Tetragonal Zn2TiSe4 from first principles

Zn2TiSe4 was derived from Zn2SnSe4 (I-42m; itself a constructed crystal) by replacing Sn by Ti.

Method
We optimised the atoms and lattice with plane-wave PBEsol in VASP, keeping the symmetry. We then ran G0W0@HSE06 (VASP) on the result. For comparison we relaxed it with the machine-learned potential SevenNet-0 and MS1 (VASP).

Computing times, on virtual CPUs of a shared Intel Xeon server
Method | k-points | One run
PBEsol (VASP) | 8×8×8 | 2.4 min on 1 CPU
MS1 (VASP) | 8×8×8 | 5.9 min on 8 CPUs
HSE06 (VASP) | 5×5×5 | 26 min on 16 CPUs
G0W0@HSE06 (VASP) | 2×2×2 | 8 min on 16 CPUs
evGW0@PBEsol (VASP) | 2×2×2 | 5 min on 8 CPUs
SevenNet-0 | n/a | under 1 s on 1 CPU
One run is the wall time to compute the 7-atom cell from scratch, at fixed geometry with those k-points, plus any analysis of its bands, orbitals and charges, which differs between methods.

The G0W0@HSE06 gap is rough, as its basis and k-mesh aren't fully converged. MS1 is a meta-GGA “made simple”, with one fitted parameter. MS1 typically makes a semiconductor's gap 0.6 eV too narrow.

Structure
data_Zn2TiSe4
_symmetry_space_group_name_H-M 'I-42m'
_symmetry_Int_Tables_number 121
_cell_length_a 5.581
_cell_length_b 5.581
_cell_length_c 10.833
_cell_angle_alpha 90
_cell_angle_beta 90
_cell_angle_gamma 90
loop_
_atom_site_label
_atom_site_fract_x
_atom_site_fract_y
_atom_site_fract_z
Zn1 0 0.5 0.25
Se1 0.2578 0.2578 0.1164
Ti1 0 0 0

Ti has 4 Se at 2.39 Å; Zn has 4 Se at 2.45 Å.

Properties
Property | Method and value
Band gap (eV) | PBEsol gives 0.85, G0W0@HSE06 gives 2.28, MS1 gives 1.23
Formation energy (eV/atom) | PBEsol gives −0.694, SevenNet-0 gives −0.795, MS1 gives −0.742
Volume per atom (Å³) | PBEsol gives 24.10, SevenNet-0 gives 25.66, MS1 gives 25.44
Bulk modulus (GPa) | PBEsol gives 34, SevenNet-0 gives 25
Harmonic-mean electron mass (m_e) | MS1 gives 0.588
Harmonic-mean hole mass (m_e) | MS1 gives 0.71
Shear modulus (GPa) | PBEsol gives 16, SevenNet-0 gives 13

In PBEsol the gap is indirect; the valence edge is mainly Se p; the conduction edge is mainly Ti d. The self-consistent evGW0@PBEsol in the program VASP gives a band gap of 2.46 eV.

Stability
At 0 K, PBEsol finds no imaginary vibration at the zone centre.